Relaxed crystal structures

Y3Ir3Si (C2/m), relaxed in r2SCAN:
{"group": "C2/m", "cell": {"a": 10.33, "b": 4.012, "c": 14.492, "beta": 108.66}, "sites": [["Y", "4i", 0.0132, 0, 0.3801], ["Y", "4i", 0.1111, 0, 0.9265], ["Y", "4i", 0.2415, 0, 0.2218], ["Ir", "4i", 0.3311, 0, 0.4606], ["Ir", "4i", 0.3861, 0, 0.9228], ["Ir", "4i", 0.4605, 0, 0.7626], ["Si", "4i", 0.2739, 0, 0.6121]]}

Y3Ir3Sn (Cmcm), relaxed in r2SCAN:
{"group": "Cmcm", "cell": {"a": 4.368, "b": 10.324, "c": 13.429}, "sites": [["Y", "8f", 0, 0.299, 0.1067], ["Y", "4c", 0, 0.0141, 0.25], ["Ir", "8f", 0, 0.5928, 0.0946], ["Ir", "4c", 0, 0.7369, 0.25], ["Sn", "4a", 0, 0, 0]]}

Y3NiSb3 (P3m1), relaxed in r2SCAN:
{"group": "P3m1", "cell": {"a": 4.435, "c": 10.816}, "sites": [["Y", "1a", 0, 0, 0], ["Y", "1c", "2/3", "1/3", 0.3541], ["Y", "1b", "1/3", "2/3", 0.6746], ["Sb", "1a", 0, 0, 0.5104], ["Sb", "1c", "2/3", "1/3", 0.8383], ["Sb", "1b", "1/3", "2/3", 0.1794], ["Ni", "1a", 0, 0, 0.2524]]}

Y3RhSb3 (P3m1), relaxed in r2SCAN:
{"group": "P3m1", "cell": {"a": 4.495, "c": 10.908}, "sites": [["Y", "1a", 0, 0, 0], ["Y", "1c", "2/3", "1/3", 0.3667], ["Y", "1b", "1/3", "2/3", 0.6832], ["Sb", "1a", 0, 0, 0.5234], ["Sb", "1c", "2/3", "1/3", 0.8446], ["Sb", "1b", "1/3", "2/3", 0.1823], ["Rh", "1a", 0, 0, 0.2576]]}

Y3RhSb3 (P3m1), relaxed in PBEsol:
{"group": "P3m1", "cell": {"a": 4.454, "c": 10.718}, "sites": [["Y", "1a", 0, 0, 0], ["Y", "1c", "2/3", "1/3", 0.3698], ["Y", "1b", "1/3", "2/3", 0.6853], ["Sb", "1a", 0, 0, 0.5261], ["Sb", "1c", "2/3", "1/3", 0.8458], ["Sb", "1b", "1/3", "2/3", 0.183], ["Rh", "1a", 0, 0, 0.2609]]}

Y3CuSb3 (P3m1), relaxed in r2SCAN:
{"group": "P3m1", "cell": {"a": 4.437, "c": 10.92}, "sites": [["Y", "1a", 0, 0, 0], ["Y", "1c", "2/3", "1/3", 0.3792], ["Y", "1b", "1/3", "2/3", 0.6886], ["Sb", "1a", 0, 0, 0.529], ["Sb", "1c", "2/3", "1/3", 0.8496], ["Sb", "1b", "1/3", "2/3", 0.1892], ["Cu", "1a", 0, 0, 0.2653]]}

Y3NiSb3 (P4/nmm), relaxed in r2SCAN:
{"group": "P4/nmm", "origin": 2, "cell": {"a": 4.38, "c": 19.067}, "sites": [["Ni", "2a", 0.75, 0.25, 0], ["Y", "2c", 0.25, 0.25, 0.099], ["Sb", "2c", 0.25, 0.25, 0.2577], ["Y", "2c", 0.25, 0.25, 0.4205], ["Sb", "2c", 0.25, 0.25, 0.5827], ["Y", "2c", 0.25, 0.25, 0.7444], ["Sb", "2c", 0.25, 0.25, 0.9214]]}

Y3NiSb3 (P-3m1), relaxed in r2SCAN:
{"group": "P-3m1", "cell": {"a": 4.431, "c": 21.518}, "sites": [["Sb", "1a", 0, 0, 0], ["Ni", "2d", "2/3", "1/3", 0.0338], ["Y", "2d", "1/3", "2/3", 0.095], ["Sb", "2d", "2/3", "1/3", 0.1707], ["Y", "2c", 0, 0, 0.2547], ["Sb", "2d", "1/3", "2/3", 0.3352], ["Y", "2d", "2/3", "1/3", 0.4181], ["Sb", "1b", 0, 0, 0.5]]}

Y3NiSb3 (I-4m2), relaxed in r2SCAN:
{"group": "I-4m2", "cell": {"a": 4.413, "c": 18.931}, "sites": [["Ni", "2a", 0, 0, 0], ["Y", "4f", 0, 0.5, 0.0891], ["Sb", "4f", 0, 0.5, 0.9203], ["Sb", "2c", 0, 0.5, 0.25], ["Y", "2d", 0, 0.5, 0.75]]}

Y3NiBi3 (I-4m2), relaxed in r2SCAN:
{"group": "I-4m2", "cell": {"a": 4.504, "c": 19.215}, "sites": [["Ni", "2a", 0, 0, 0], ["Y", "4f", 0, 0.5, 0.0868], ["Bi", "4f", 0, 0.5, 0.918], ["Bi", "2c", 0, 0.5, 0.25], ["Y", "2d", 0, 0.5, 0.75]]}

Y3NiSb3 (P4/nmm), relaxed in PBEsol:
{"group": "P4/nmm", "origin": 2, "cell": {"a": 4.318, "c": 18.857}, "sites": [["Ni", "2a", 0.75, 0.25, 0], ["Y", "2c", 0.25, 0.25, 0.101], ["Sb", "2c", 0.25, 0.25, 0.2591], ["Y", "2c", 0.25, 0.25, 0.4212], ["Sb", "2c", 0.25, 0.25, 0.5827], ["Y", "2c", 0.25, 0.25, 0.7437], ["Sb", "2c", 0.25, 0.25, 0.9208]]}
